Relaxed structures from a DFT study of the MnP-type NiSi(010) / 3.5 C atoms per nm² / MnP-type NiSi(010) junction

They can include metastable forms and reference structures, such as a clean host or a free molecule. Learned potentials proposed many of the starting structures, and made any amorphous part.

The stack (2 C, 55 Ni and 55 Si atoms), relaxed in r2SCAN under constraints:
112
Lattice="7.5596 0 0 0.6488 7.5317 0 0 0 36" pbc="T T F"
Si 1.579 0.156 6.5
Si 6.043 0.783 6.5
Ni 2.607 2.285 6.5
Ni 0.378 3.708 6.5
Si 5.683 3.921 6.5
Si 2.587 4.549 6.5
Ni 6.711 6.051 6.5
Ni 4.482 7.474 6.5
Ni 0 0 8.172
Si 4.123 1.502 8.172
Si 1.027 2.13 8.172
Ni 6.333 2.343 8.172
Ni 4.104 3.766 8.172
Si 0.668 5.268 8.172
Si 5.132 5.895 8.172
Ni 2.878 6.109 8.172
Si 1.579 0.156 9.844
Si 6.043 0.783 9.844
Ni 2.607 2.285 9.844
Ni 0.378 3.708 9.844
Si 5.683 3.921 9.844
Si 2.587 4.549 9.844
Ni 6.711 6.051 9.844
Ni 4.482 7.474 9.844
Si 4.129 1.491 11.525
Si 1.033 2.122 11.507
Ni 4.098 3.766 11.508
Si 0.667 5.273 11.499
Si 5.129 5.908 11.513
Ni 2.88 6.121 11.515
Ni 8.204 7.531 11.496
Ni 6.328 2.33 11.551
Ni 0.39 3.707 13.135
Si 2.543 4.532 13.146
Si 1.571 0.158 13.177
Si 6.064 0.721 13.214
Ni 2.622 2.273 13.177
Si 5.669 3.979 13.16
Ni 6.714 6.026 13.187
Ni 4.482 7.484 13.228
Ni 6.388 2.41 14.63
Si 1.028 2.067 14.827
Ni 4.086 3.822 14.819
Ni 2.831 6.082 14.782
Si 4.175 1.515 14.91
Si 0.601 5.253 14.902
Si 5.077 5.96 14.866
Ni 0.709 7.484 14.893
Si 1.863 0.127 16.476
Ni 5.708 0.879 16.477
Ni 2.628 2.302 16.474
Si 5.606 3.378 16.478
Ni 0.358 3.615 16.477
Si 2.541 4.573 16.477
C 5.907 6.437 16.476
C 7.293 6.718 16.477
Si 4.174 1.515 18.042
Si 0.596 5.257 18.046
Si 1.032 2.069 18.125
Ni 4.084 3.822 18.133
Si 5.078 5.959 18.087
Ni 0.711 7.487 18.063
Ni 2.831 6.083 18.172
Ni 6.39 2.407 18.325
Si 6.069 0.716 19.741
Ni 4.482 7.483 19.725
Si 1.57 0.155 19.782
Ni 2.622 2.275 19.777
Ni 0.391 3.71 19.817
Si 5.666 3.974 19.797
Si 2.549 4.532 19.811
Ni 6.714 6.023 19.767
Si 4.131 1.489 21.424
Si 1.036 2.117 21.444
Ni 6.333 2.327 21.4
Si 5.13 5.903 21.441
Ni 2.882 6.118 21.448
Ni 4.1 3.761 21.459
Si 0.668 5.274 21.455
Ni 0.649 7.529 21.473
Si 1.588 0.155 23.124
Si 6.036 0.793 23.105
Ni 2.611 2.276 23.113
Ni 0.382 3.701 23.105
Si 5.693 3.909 23.106
Si 2.587 4.548 23.113
Ni 6.71 6.05 23.118
Ni 4.488 7.47 23.111
Si 4.124 1.499 24.781
Si 1.028 2.126 24.781
Ni 6.334 2.34 24.781
Ni 4.105 3.763 24.781
Si 0.669 5.265 24.781
Si 5.132 5.892 24.781
Ni 2.879 6.106 24.781
Ni 0.65 7.528 24.781
Si 1.58 0.152 26.453
Si 6.044 0.78 26.453
Ni 2.607 2.282 26.453
Ni 0.378 3.705 26.453
Si 5.684 3.918 26.453
Si 2.588 4.546 26.453
Ni 6.712 6.048 26.453
Ni 4.482 7.471 26.453
Si 4.124 1.499 28.125
Si 1.028 2.126 28.125
Ni 6.334 2.34 28.125
Ni 4.105 3.763 28.125
Si 0.669 5.265 28.125
Si 5.132 5.892 28.125
Ni 2.879 6.106 28.125
Ni 0.65 7.528 28.125

The stack (2 C, 56 Ni and 56 Si atoms), relaxed in r2SCAN under constraints:
114
Lattice="7.5596 0 0 0.6488 7.5317 0 0 0 36" pbc="T T F"
Si 1.579 0.156 6.5
Si 6.043 0.783 6.5
Ni 2.607 2.285 6.5
Ni 0.378 3.708 6.5
Si 5.683 3.921 6.5
Si 2.587 4.549 6.5
Ni 6.711 6.051 6.5
Ni 4.482 7.474 6.5
Ni 0 0 8.172
Si 4.123 1.502 8.172
Si 1.027 2.13 8.172
Ni 6.333 2.343 8.172
Ni 4.104 3.766 8.172
Si 0.668 5.268 8.172
Si 5.132 5.895 8.172
Ni 2.878 6.109 8.172
Si 1.579 0.156 9.844
Si 6.043 0.783 9.844
Ni 2.607 2.285 9.844
Ni 0.378 3.708 9.844
Si 5.683 3.921 9.844
Si 2.587 4.549 9.844
Ni 6.711 6.051 9.844
Ni 4.482 7.474 9.844
Ni 7.557 0.003 11.501
Si 4.12 1.506 11.514
Si 1.03 2.128 11.512
Ni 6.329 2.348 11.516
Ni 4.097 3.766 11.505
Si 0.677 5.268 11.503
Si 5.125 5.887 11.504
Ni 2.872 6.107 11.527
Si 1.553 0.163 13.187
Si 6.054 0.78 13.179
Ni 2.595 2.272 13.201
Ni 0.372 3.709 13.168
Si 5.679 3.919 13.184
Si 2.588 4.528 13.191
Ni 6.718 6.053 13.152
Ni 4.477 7.47 13.165
Si 4.174 1.475 14.834
Si 0.984 2.131 14.847
Ni 4.135 3.763 14.84
Si 5.161 5.886 14.822
Ni 2.86 6.118 14.803
Ni 7.525 0.003 14.889
Ni 6.334 2.348 14.861
Si 0.645 5.272 14.852
Ni 2.589 2.309 16.353
Ni 4.52 7.387 16.394
Si 1.588 0.168 16.496
Si 6.045 0.811 16.623
Ni 0.422 3.762 16.591
Si 5.745 3.891 16.624
Si 2.524 4.79 16.616
Ni 6.674 6.02 16.63
C 3.923 3.693 16.892
Ni 7.563 0.07 18.33
Ni 2.809 0.895 18.33
Si 1.105 2.29 18.328
Ni 6.456 2.317 18.331
Si 4.227 2.548 18.327
Si 0.687 5.301 18.33
Ni 2.785 6.239 18.335
Si 5.132 6.345 18.33
C 3.921 3.689 19.762
Si 6.04 0.808 20.036
Si 5.741 3.89 20.037
Si 2.521 4.784 20.046
Ni 6.672 6.019 20.029
Ni 0.42 3.759 20.067
Si 1.585 0.169 20.166
Ni 2.587 2.307 20.307
Ni 4.515 7.384 20.267
Ni 7.521 0 21.769
Si 4.174 1.476 21.821
Si 0.981 2.123 21.811
Ni 6.331 2.345 21.796
Ni 4.133 3.763 21.817
Si 0.648 5.268 21.804
Si 5.158 5.878 21.833
Ni 2.856 6.114 21.858
Si 1.55 0.157 23.474
Si 6.052 0.777 23.478
Ni 2.594 2.266 23.455
Ni 0.371 3.701 23.481
Si 5.677 3.911 23.476
Si 2.588 4.525 23.475
Ni 6.716 6.047 23.494
Ni 4.476 7.465 23.481
Si 4.116 1.495 25.147
Si 1.02 2.122 25.147
Ni 6.326 2.336 25.147
Ni 4.097 3.759 25.147
Si 0.661 5.261 25.147
Si 5.125 5.888 25.147
Ni 2.871 6.102 25.147
Ni 8.201 7.524 25.147
Si 1.572 0.148 26.819
Si 6.036 0.776 26.819
Ni 2.6 2.278 26.819
Ni 0.371 3.701 26.819
Si 5.676 3.914 26.819
Si 2.58 4.542 26.819
Ni 6.704 6.044 26.819
Ni 4.475 7.467 26.819
Si 4.116 1.495 28.491
Si 1.02 2.122 28.491
Ni 6.326 2.336 28.491
Ni 4.097 3.759 28.491
Si 0.661 5.261 28.491
Si 5.125 5.888 28.491
Ni 2.871 6.102 28.491
Ni 8.201 7.524 28.491

The stack (2 C, 55 Ni and 55 Si atoms), relaxed in r2SCAN under constraints:
112
Lattice="7.5596 0 0 0.6488 7.5317 0 0 0 36" pbc="T T F"
Si 1.579 0.156 6.5
Si 6.043 0.783 6.5
Ni 2.607 2.285 6.5
Ni 0.378 3.708 6.5
Si 5.683 3.921 6.5
Si 2.587 4.549 6.5
Ni 6.711 6.051 6.5
Ni 4.482 7.474 6.5
Ni 0 0 8.172
Si 4.123 1.502 8.172
Si 1.027 2.13 8.172
Ni 6.333 2.343 8.172
Ni 4.104 3.766 8.172
Si 0.668 5.268 8.172
Si 5.132 5.895 8.172
Ni 2.878 6.109 8.172
Si 1.579 0.156 9.844
Si 6.043 0.783 9.844
Ni 2.607 2.285 9.844
Ni 0.378 3.708 9.844
Si 5.683 3.921 9.844
Si 2.587 4.549 9.844
Ni 6.711 6.051 9.844
Ni 4.482 7.474 9.844
Ni 7.558 0.001 11.52
Si 4.127 1.511 11.498
Si 1.023 2.144 11.51
Ni 6.332 2.353 11.513
Ni 4.096 3.77 11.511
Si 0.677 5.252 11.525
Si 5.135 5.879 11.499
Ni 2.876 6.103 11.522
Ni 4.491 7.46 13.126
Si 1.584 0.177 13.162
Si 6.026 0.776 13.165
Ni 2.607 2.274 13.182
Ni 0.381 3.706 13.225
Si 5.676 3.918 13.193
Si 2.592 4.528 13.217
Ni 6.726 6.041 13.167
Ni 2.876 6.172 14.742
Ni 7.558 0.044 14.836
Si 4.115 1.467 14.81
Ni 6.324 2.327 14.843
Si 5.105 5.832 14.794
Si 1.033 2.117 14.851
Ni 4.091 3.718 14.897
Si 0.725 5.325 14.859
Ni 4.45 7.374 16.424
Si 5.972 0.763 16.47
C 1.845 2.56 16.486
C 3.056 3.279 16.523
Si 5.69 3.921 16.511
Ni 7.887 3.859 16.503
Ni 6.654 6.051 16.517
Si 2.187 7.348 16.59
Ni 2.744 5.119 17.068
Si 4.068 1.341 18.125
Si 1.02 2.081 18.118
Ni 6.302 2.296 18.128
Si 0.712 5.373 18.124
Ni 7.501 0.069 18.179
Ni 4.166 3.573 18.154
Si 4.865 5.849 18.151
Si 2.62 4.533 19.565
Ni 0.386 3.697 19.732
Ni 6.685 6.031 19.747
Si 1.575 0.142 19.799
Si 5.986 0.771 19.831
Ni 2.605 2.24 19.775
Si 5.702 3.901 19.787
Ni 4.482 7.427 19.876
Ni 2.856 6.049 21.335
Si 1.025 2.11 21.428
Ni 4.084 3.759 21.441
Si 0.66 5.237 21.403
Si 5.131 5.841 21.443
Si 4.126 1.513 21.468
Ni 6.337 2.338 21.462
Ni 8.193 7.502 21.453
Si 1.582 0.115 23.087
Si 6.033 0.755 23.109
Ni 2.596 2.271 23.106
Ni 0.374 3.685 23.089
Si 5.673 3.901 23.108
Si 2.574 4.544 23.082
Ni 6.71 6.019 23.104
Ni 4.475 7.44 23.082
Si 4.115 1.478 24.765
Si 1.02 2.106 24.765
Ni 6.325 2.319 24.765
Ni 4.096 3.742 24.765
Si 0.66 5.244 24.765
Si 5.124 5.872 24.765
Ni 2.87 6.085 24.765
Ni 8.2 7.508 24.765
Si 1.571 0.132 26.437
Si 6.035 0.759 26.437
Ni 2.599 2.261 26.437
Ni 0.37 3.684 26.437
Si 5.675 3.898 26.437
Si 2.579 4.525 26.437
Ni 6.703 6.027 26.437
Ni 4.474 7.45 26.437
Si 4.115 1.478 28.109
Si 1.02 2.106 28.109
Ni 6.325 2.319 28.109
Ni 4.096 3.742 28.109
Si 0.66 5.244 28.109
Si 5.124 5.872 28.109
Ni 2.87 6.085 28.109
Ni 8.2 7.508 28.109

The stack (2 C, 55 Ni and 55 Si atoms), relaxed in r2SCAN under constraints:
112
Lattice="7.5596 0 0 0.6488 7.5317 0 0 0 36" pbc="T T F"
Si 1.579 0.156 6.5
Si 6.043 0.783 6.5
Ni 2.607 2.285 6.5
Ni 0.378 3.708 6.5
Si 5.683 3.921 6.5
Si 2.587 4.549 6.5
Ni 6.711 6.051 6.5
Ni 4.482 7.474 6.5
Ni 0 0 8.172
Si 4.123 1.502 8.172
Si 1.027 2.13 8.172
Ni 6.333 2.343 8.172
Ni 4.104 3.766 8.172
Si 0.668 5.268 8.172
Si 5.132 5.895 8.172
Ni 2.878 6.109 8.172
Si 1.579 0.156 9.844
Si 6.043 0.783 9.844
Ni 2.607 2.285 9.844
Ni 0.378 3.708 9.844
Si 5.683 3.921 9.844
Si 2.587 4.549 9.844
Ni 6.711 6.051 9.844
Ni 4.482 7.474 9.844
Ni 7.556 0.003 11.509
Si 4.122 1.5 11.513
Si 1.026 2.137 11.513
Ni 6.327 2.348 11.519
Ni 4.102 3.768 11.514
Si 0.666 5.273 11.509
Si 5.138 5.893 11.515
Ni 2.878 6.11 11.515
Si 1.591 0.151 13.162
Si 6.033 0.781 13.178
Ni 2.613 2.284 13.18
Ni 0.365 3.718 13.177
Si 5.677 3.946 13.181
Si 2.581 4.544 13.177
Ni 6.71 6.046 13.204
Ni 4.497 7.464 13.185
Si 0.966 2.097 14.775
Ni 4.121 3.782 14.847
Ni 2.902 6.121 14.818
Ni 8.18 7.51 14.816
Si 4.156 1.491 14.855
Ni 6.313 2.359 14.858
Si 0.66 5.281 14.873
Si 5.16 5.926 14.928
Ni 2.571 2.266 16.302
Si 1.611 0.159 16.431
Si 6.111 0.773 16.528
Ni 0.407 3.732 16.481
Si 5.679 3.913 16.544
Si 2.626 4.541 16.482
Ni 3.89 0.024 16.676
Ni 6.528 6.046 16.816
Si 3.872 1.926 18.146
Si 1.255 2.165 18.145
Ni 6.635 2.22 18.143
C 5.022 3.329 18.144
Si 0.784 5.255 18.144
Ni 3.064 6.112 18.146
C 5.037 6.354 18.146
Ni 0.768 7.514 18.144
Ni 6.524 6.046 19.467
Ni 3.89 0.026 19.613
Si 5.68 3.915 19.743
Si 6.11 0.773 19.759
Ni 0.405 3.732 19.804
Si 2.623 4.54 19.808
Si 1.611 0.161 19.859
Ni 2.572 2.267 19.99
Si 4.162 1.492 21.43
Ni 6.311 2.361 21.428
Ni 4.121 3.784 21.441
Si 0.662 5.28 21.414
Si 5.16 5.923 21.357
Si 0.961 2.093 21.508
Ni 2.901 6.121 21.47
Ni 8.177 7.51 21.472
Si 1.59 0.15 23.124
Si 6.034 0.782 23.111
Ni 2.615 2.28 23.094
Ni 0.366 3.714 23.102
Si 5.678 3.942 23.111
Si 2.581 4.542 23.111
Ni 6.709 6.044 23.078
Ni 4.498 7.462 23.093
Ni 7.559 0 24.771
Si 4.122 1.502 24.771
Si 1.026 2.129 24.771
Ni 6.332 2.343 24.771
Ni 4.103 3.766 24.771
Si 0.667 5.268 24.771
Si 5.131 5.895 24.771
Ni 2.877 6.109 24.771
Si 1.578 0.155 26.443
Si 6.042 0.783 26.443
Ni 2.606 2.285 26.443
Ni 0.376 3.708 26.443
Si 5.682 3.921 26.443
Si 2.586 4.549 26.443
Ni 6.71 6.051 26.443
Ni 4.481 7.474 26.443
Ni 7.559 0 28.115
Si 4.122 1.502 28.115
Si 1.026 2.129 28.115
Ni 6.332 2.343 28.115
Ni 4.103 3.766 28.115
Si 0.667 5.268 28.115
Si 5.131 5.895 28.115
Ni 2.877 6.109 28.115

The stack (2 C, 54 Ni and 54 Si atoms), relaxed in r2SCAN under constraints:
110
Lattice="7.5596 0 0 0.6488 7.5317 0 0 0 36" pbc="T T F"
Si 1.579 0.156 6.5
Si 6.043 0.783 6.5
Ni 2.607 2.285 6.5
Ni 0.378 3.708 6.5
Si 5.683 3.921 6.5
Si 2.587 4.549 6.5
Ni 6.711 6.051 6.5
Ni 4.482 7.474 6.5
Ni 0 0 8.172
Si 4.123 1.502 8.172
Si 1.027 2.13 8.172
Ni 6.333 2.343 8.172
Ni 4.104 3.766 8.172
Si 0.668 5.268 8.172
Si 5.132 5.895 8.172
Ni 2.878 6.109 8.172
Si 1.579 0.156 9.844
Si 6.043 0.783 9.844
Ni 2.607 2.285 9.844
Ni 0.378 3.708 9.844
Si 5.683 3.921 9.844
Si 2.587 4.549 9.844
Ni 6.711 6.051 9.844
Ni 4.482 7.474 9.844
Ni 7.555 0.006 11.52
Si 4.131 1.494 11.514
Si 1.029 2.129 11.51
Ni 6.334 2.343 11.512
Ni 4.104 3.763 11.513
Si 0.66 5.265 11.518
Si 5.121 5.904 11.513
Ni 2.87 6.114 11.515
Si 1.572 0.178 13.18
Si 6.025 0.789 13.197
Ni 2.618 2.275 13.175
Ni 0.384 3.692 13.191
Si 5.7 3.913 13.166
Si 2.582 4.542 13.163
Ni 6.697 6.057 13.172
Ni 4.478 7.487 13.202
Ni 4.098 3.774 14.783
Si 0.683 5.318 14.782
Si 5.099 5.894 14.835
Ni 2.86 6.144 14.804
Ni 7.548 0.013 14.857
Si 4.108 1.519 14.928
Si 1.076 2.096 14.879
Ni 6.344 2.296 14.879
Ni 0.412 3.726 16.298
Si 5.76 3.85 16.38
Si 2.555 4.539 16.42
Ni 6.669 6.004 16.448
Si 1.576 0.296 16.543
Ni 4.487 7.451 16.509
Si 6.015 0.785 16.608
Ni 2.667 2.315 16.606
C 3.699 2.952 18.023
C 4.917 3.628 18.022
Si 0.68 5.149 18.021
Si 5.01 5.755 18.02
Ni 2.825 6.138 18.019
Ni 8.148 7.391 18.021
Si 6.014 0.783 19.434
Ni 2.666 2.313 19.432
Si 1.575 0.292 19.502
Ni 4.485 7.448 19.531
Si 2.553 4.538 19.619
Ni 6.668 6.005 19.592
Ni 0.41 3.725 19.742
Si 5.761 3.849 19.662
Si 4.109 1.515 21.111
Ni 7.545 0.011 21.184
Si 1.072 2.091 21.157
Ni 6.342 2.292 21.161
Si 5.095 5.886 21.2
Ni 2.857 6.143 21.237
Ni 4.095 3.771 21.258
Si 0.686 5.316 21.254
Si 6.024 0.783 22.845
Ni 0.383 3.688 22.84
Ni 4.479 7.48 22.834
Si 1.569 0.171 22.864
Ni 2.616 2.269 22.855
Si 5.698 3.908 22.875
Si 2.579 4.539 22.876
Ni 6.698 6.049 22.856
Si 4.118 1.496 24.523
Si 1.022 2.123 24.523
Ni 6.328 2.337 24.523
Ni 4.099 3.76 24.523
Si 0.663 5.262 24.523
Si 5.127 5.889 24.523
Ni 2.873 6.103 24.523
Ni 8.203 7.526 24.523
Si 1.574 0.149 26.195
Si 6.038 0.777 26.195
Ni 2.602 2.279 26.195
Ni 0.372 3.702 26.195
Si 5.678 3.915 26.195
Si 2.582 4.543 26.195
Ni 6.706 6.045 26.195
Ni 4.477 7.468 26.195
Si 4.118 1.496 27.867
Si 1.022 2.123 27.867
Ni 6.328 2.337 27.867
Ni 4.099 3.76 27.867
Si 0.663 5.262 27.867
Si 5.127 5.889 27.867
Ni 2.873 6.103 27.867
Ni 8.203 7.526 27.867

The stack (2 C, 57 Ni and 57 Si atoms), relaxed in r2SCAN under constraints:
116
Lattice="7.5596 0 0 0.6488 7.5317 0 0 0 36" pbc="T T F"
Si 1.579 0.156 6.5
Si 6.043 0.783 6.5
Ni 2.607 2.285 6.5
Ni 0.378 3.708 6.5
Si 5.683 3.921 6.5
Si 2.587 4.549 6.5
Ni 6.711 6.051 6.5
Ni 4.482 7.474 6.5
Ni 0 0 8.172
Si 4.123 1.502 8.172
Si 1.027 2.13 8.172
Ni 6.333 2.343 8.172
Ni 4.104 3.766 8.172
Si 0.668 5.268 8.172
Si 5.132 5.895 8.172
Ni 2.878 6.109 8.172
Si 1.579 0.156 9.844
Si 6.043 0.783 9.844
Ni 2.607 2.285 9.844
Ni 0.378 3.708 9.844
Si 5.683 3.921 9.844
Si 2.587 4.549 9.844
Ni 6.711 6.051 9.844
Ni 4.482 7.474 9.844
Ni 0.001 0.014 11.514
Si 4.139 1.494 11.511
Si 1.043 2.124 11.505
Ni 6.334 2.34 11.526
Ni 4.105 3.768 11.531
Si 0.68 5.268 11.496
Si 5.095 5.885 11.482
Ni 2.857 6.121 11.521
Ni 6.678 6.06 13.094
Si 1.583 0.185 13.21
Si 6.038 0.789 13.23
Ni 2.658 2.288 13.17
Ni 0.389 3.663 13.156
Si 5.683 3.864 13.236
Si 2.605 4.553 13.211
Ni 4.477 7.476 13.204
Si 0.707 5.397 14.57
Si 5.085 5.868 14.733
Si 1.073 2.118 14.807
Ni 0.019 0.102 14.887
Ni 6.231 2.315 14.946
Ni 4.089 3.72 14.91
Ni 2.883 6.136 14.899
Si 4.05 1.393 14.975
Si 7.569 4.015 16.38
C 5.819 6.248 16.379
Ni 2.653 2.26 16.585
Si 5.992 0.348 16.711
Si 2.977 4.578 16.708
Ni 1.193 5.898 16.726
Si 1.54 0.267 16.848
Ni 7.615 1.916 16.92
Si 5.24 3.383 16.876
Ni 4.335 7.455 16.872
C 6.086 5.083 17.232
Ni 1.439 3.801 18.218
Si 7.474 5.34 18.619
Ni 2.75 6.06 18.623
Ni 8.009 7.492 18.614
Si 3.767 1.294 18.675
Ni 5.89 2.123 18.703
Ni 3.82 3.568 18.721
Si 4.895 5.658 18.721
Si 0.597 1.957 19.086
Si 5.752 0.654 20.402
Ni 2.374 2.179 20.433
Si 5.362 3.736 20.397
Ni 7.614 3.7 20.382
Si 2.335 4.48 20.36
Ni 4.201 7.323 20.413
Si 1.957 7.518 20.377
Ni 6.372 5.953 20.474
Si 3.846 1.375 22.077
Si 0.748 2.043 22.061
Ni 6.056 2.236 22.087
Ni 3.804 3.648 22.077
Si 7.956 5.177 22.079
Si 4.816 5.761 22.117
Ni 2.578 6.011 22.074
Ni 7.926 7.442 22.098
Ni 2.32 2.179 23.745
Ni 7.655 3.598 23.749
Ni 6.427 5.937 23.75
Si 1.297 0.056 23.756
Si 5.754 0.675 23.755
Si 5.395 3.809 23.754
Si 2.293 4.447 23.752
Ni 4.198 7.366 23.753
Si 3.836 1.397 25.421
Si 0.74 2.024 25.421
Ni 6.046 2.238 25.421
Ni 3.817 3.66 25.421
Si 7.94 5.163 25.421
Si 4.844 5.79 25.421
Ni 2.59 6.003 25.421
Ni 7.921 7.426 25.421
Si 1.292 0.05 27.093
Si 5.755 0.678 27.093
Ni 2.319 2.18 27.093
Ni 7.65 3.603 27.093
Si 5.396 3.816 27.093
Si 2.3 4.443 27.093
Ni 6.423 5.946 27.093
Ni 4.194 7.369 27.093
Si 3.836 1.397 28.765
Si 0.74 2.024 28.765
Ni 6.046 2.238 28.765
Ni 3.817 3.66 28.765
Si 7.94 5.163 28.765
Si 4.844 5.79 28.765
Ni 2.59 6.003 28.765
Ni 7.921 7.426 28.765

One of the parted halves (2 C, 31 Ni and 31 Si atoms), relaxed in r2SCAN with the first 24 atoms held:
64
Lattice="7.5596 0 0 0.6488 7.5317 0 0 0 36" pbc="T T F"
Si 1.579 0.156 6.5
Si 6.043 0.783 6.5
Ni 2.607 2.285 6.5
Ni 0.378 3.708 6.5
Si 5.683 3.921 6.5
Si 2.587 4.549 6.5
Ni 6.711 6.051 6.5
Ni 4.482 7.474 6.5
Ni 0 0 8.172
Si 4.123 1.502 8.172
Si 1.027 2.13 8.172
Ni 6.333 2.343 8.172
Ni 4.104 3.766 8.172
Si 0.668 5.268 8.172
Si 5.132 5.895 8.172
Ni 2.878 6.109 8.172
Si 1.579 0.156 9.844
Si 6.043 0.783 9.844
Ni 2.607 2.285 9.844
Ni 0.378 3.708 9.844
Si 5.683 3.921 9.844
Si 2.587 4.549 9.844
Ni 6.711 6.051 9.844
Ni 4.482 7.474 9.844
Ni 7.552 0.008 11.522
Si 4.143 1.505 11.499
Si 1.015 2.13 11.498
Ni 6.331 2.352 11.511
Ni 4.109 3.767 11.528
Si 0.667 5.273 11.508
Si 5.14 5.884 11.509
Ni 2.877 6.107 11.517
Ni 2.597 2.276 13.15
Ni 4.493 7.468 13.138
Si 1.586 0.168 13.162
Si 6.041 0.813 13.214
Ni 0.379 3.703 13.182
Si 5.712 3.912 13.193
Si 2.566 4.532 13.162
Ni 6.714 6.057 13.18
Si 4.162 1.466 14.81
Si 0.974 2.112 14.826
Ni 4.115 3.776 14.77
Ni 2.883 6.102 14.757
Ni 0.648 7.53 14.776
Si 0.626 5.289 14.879
Si 5.143 5.927 14.861
Ni 6.286 2.32 15.006
Ni 2.621 2.235 16.333
Si 1.546 0.127 16.437
Si 2.595 4.541 16.423
Ni 0.426 3.7 16.53
Si 5.748 3.974 16.494
Ni 4.426 7.445 16.474
Ni 6.655 6.168 16.582
Si 5.699 1.062 17.005
Ni 7.502 0.097 17.923
C 4.064 1.704 17.866
Ni 4.076 3.717 17.935
Si 0.731 5.342 18.026
Si 4.968 5.759 18.05
Ni 2.792 6.111 17.979
Si 1.081 2.054 18.108
C 2.958 2.211 18.421

One of the parted halves (24 Ni and 24 Si atoms), relaxed in r2SCAN with the first 24 atoms held:
48
Lattice="7.5596 0 0 0.6488 7.5317 0 0 0 36" pbc="T T F"
Si 4.124 1.5 24.821
Si 1.028 2.127 24.821
Ni 6.334 2.34 24.821
Ni 4.105 3.763 24.821
Si 0.669 5.266 24.821
Si 5.132 5.893 24.821
Ni 2.879 6.106 24.821
Ni 0.65 7.529 24.821
Si 1.58 0.153 26.493
Si 6.044 0.78 26.493
Ni 2.607 2.283 26.493
Ni 0.378 3.705 26.493
Si 5.684 3.919 26.493
Si 2.588 4.546 26.493
Ni 6.712 6.048 26.493
Ni 4.482 7.471 26.493
Si 4.124 1.5 28.165
Si 1.028 2.127 28.165
Ni 6.334 2.34 28.165
Ni 4.105 3.763 28.165
Si 0.669 5.266 28.165
Si 5.132 5.893 28.165
Ni 2.879 6.106 28.165
Ni 0.65 7.529 28.165
Si 1.635 0.225 19.879
Si 5.967 0.735 19.87
Si 5.736 3.988 19.878
Si 2.512 4.499 19.879
Ni 2.624 2.261 19.961
Ni 0.397 3.687 19.961
Ni 6.725 6.027 19.96
Ni 4.502 7.455 19.959
Ni 0.012 0.006 21.484
Si 4.122 1.511 21.484
Si 1.014 2.131 21.481
Ni 6.324 2.329 21.489
Ni 4.116 3.771 21.49
Si 0.665 5.28 21.48
Si 5.117 5.898 21.483
Ni 2.868 6.097 21.49
Si 1.582 0.155 23.146
Si 6.041 0.777 23.147
Si 5.687 3.92 23.146
Si 2.585 4.544 23.146
Ni 2.61 2.283 23.165
Ni 0.38 3.7 23.165
Ni 6.716 6.047 23.165
Ni 4.483 7.465 23.169

One of the parted halves (2 C, 28 Ni and 28 Si atoms), relaxed in r2SCAN with the first 24 atoms held:
58
Lattice="7.5596 0 0 0.6488 7.5317 0 0 0 36" pbc="T T F"
Si 1.579 0.156 6.5
Si 6.043 0.783 6.5
Ni 2.607 2.285 6.5
Ni 0.378 3.708 6.5
Si 5.683 3.921 6.5
Si 2.587 4.549 6.5
Ni 6.711 6.051 6.5
Ni 4.482 7.474 6.5
Ni 0 0 8.172
Si 4.123 1.502 8.172
Si 1.027 2.13 8.172
Ni 6.333 2.343 8.172
Ni 4.104 3.766 8.172
Si 0.668 5.268 8.172
Si 5.132 5.895 8.172
Ni 2.878 6.109 8.172
Si 1.579 0.156 9.844
Si 6.043 0.783 9.844
Ni 2.607 2.285 9.844
Ni 0.378 3.708 9.844
Si 5.683 3.921 9.844
Si 2.587 4.549 9.844
Ni 6.711 6.051 9.844
Ni 4.482 7.474 9.844
Ni 7.558 0.002 11.495
Si 4.134 1.497 11.514
Si 1.016 2.127 11.508
Ni 6.326 2.347 11.512
Ni 4.102 3.768 11.495
Si 0.678 5.263 11.514
Si 5.12 5.893 11.508
Ni 2.871 6.112 11.512
Ni 2.605 2.288 13.137
Ni 6.71 6.054 13.137
Si 1.587 0.165 13.179
Si 6.051 0.792 13.194
Ni 0.387 3.706 13.186
Si 5.691 3.931 13.179
Si 2.596 4.558 13.194
Ni 4.491 7.472 13.186
Ni 7.557 0.021 14.786
Si 4.137 1.532 14.818
Ni 4.102 3.788 14.787
Si 0.681 5.297 14.818
Si 1.047 2.122 14.875
Ni 6.331 2.356 14.879
Si 5.151 5.888 14.875
Ni 2.875 6.122 14.88
Ni 2.669 2.247 16.414
Ni 0.438 3.73 16.363
Ni 6.774 6.013 16.415
Ni 4.542 7.497 16.363
Si 1.601 0.225 16.531
Si 5.706 3.99 16.531
Si 5.981 0.841 16.582
Si 2.526 4.606 16.582
C 3.97 3.601 16.965
C 8.073 7.368 16.966

One of the parted halves (27 Ni and 27 Si atoms), relaxed in r2SCAN with the first 24 atoms held:
54
Lattice="7.5596 0 0 0.6488 7.5317 0 0 0 36" pbc="T T F"
Si 4.124 1.5 24.821
Si 1.028 2.127 24.821
Ni 6.334 2.34 24.821
Ni 4.105 3.763 24.821
Si 0.669 5.266 24.821
Si 5.132 5.893 24.821
Ni 2.879 6.106 24.821
Ni 0.65 7.529 24.821
Si 1.58 0.153 26.493
Si 6.044 0.78 26.493
Ni 2.607 2.283 26.493
Ni 0.378 3.705 26.493
Si 5.684 3.919 26.493
Si 2.588 4.546 26.493
Ni 6.712 6.048 26.493
Ni 4.482 7.471 26.493
Si 4.124 1.5 28.165
Si 1.028 2.127 28.165
Ni 6.334 2.34 28.165
Ni 4.105 3.763 28.165
Si 0.669 5.266 28.165
Si 5.132 5.893 28.165
Ni 2.879 6.106 28.165
Ni 0.65 7.529 28.165
Si 0.75 5.124 18.258
Si 5.08 5.818 18.34
Ni 8.114 7.306 18.311
Si 4.328 1.663 18.411
Ni 4.058 3.816 18.4
Ni 2.834 6.112 18.404
Si 1.525 0.278 19.716
Si 6.126 0.787 19.754
Si 5.738 3.844 19.809
Ni 2.638 2.261 19.92
Si 2.542 4.494 19.88
Ni 6.699 6.029 19.925
Ni 4.46 7.502 19.851
Ni 0.394 3.69 19.978
Ni 7.553 0.006 21.539
Si 4.15 1.502 21.492
Si 1.03 2.077 21.492
Ni 6.337 2.326 21.492
Ni 4.118 3.769 21.538
Si 0.684 5.29 21.523
Si 5.101 5.888 21.483
Ni 2.852 6.128 21.483
Si 1.59 0.155 23.167
Si 6.035 0.782 23.161
Ni 2.614 2.274 23.155
Ni 0.389 3.696 23.154
Si 5.701 3.921 23.16
Si 2.59 4.549 23.15
Ni 6.706 6.045 23.158
Ni 4.49 7.468 23.153
